Relaxed structures: Fm-3m CaSe(100) on Fm-3m NiO(100)

2 cells of CaSe(100) on 2 of NiO(100), with [010] along [01-1]; the film is strained by −0.8% and −1.0% in the plane and +0.5% along its normal. The learned potential PET-MAD placed the film on the substrate, for up to three pairs of terminations. DFT then relaxed up to 6 Å on each side of the interface, with the rest of the substrate held and the rest of the film rigid, and the same atoms of each slab alone.

The strained slab of Fm-3m CaSe(100) alone (14 Ca and 14 Se atoms), relaxed in r2SCAN+rVV10:
28
Lattice="0 5.8625 0 -5.8727 0 0 0 0 32" pbc="T T F"
Se -4.408 1.409 7.06
Se -1.471 4.339 7.059
Ca -1.471 1.407 7.177
Ca -4.407 4.34 7.176
Ca -4.408 1.409 10.035
Ca -1.472 4.34 10.035
Se -1.473 1.41 10.075
Se -4.41 4.341 10.078
Se -4.41 1.408 13.021
Ca -1.474 1.408 13.021
Ca -4.41 4.34 13.021
Se -1.474 4.34 13.021
Ca -4.41 1.408 15.997
Se -1.474 1.408 15.997
Se -4.41 4.34 15.997
Ca -1.474 4.34 15.997
Se -4.41 1.408 18.973
Ca -1.474 1.408 18.973
Ca -4.41 4.34 18.973
Se -1.474 4.34 18.973
Se -1.472 1.411 21.92
Se -4.408 4.342 21.92
Ca -4.404 1.412 21.958
Ca -1.468 4.343 21.958
Ca -1.471 1.412 24.823
Ca -4.407 4.343 24.823
Se -4.407 1.412 24.941
Se -1.471 4.343 24.941
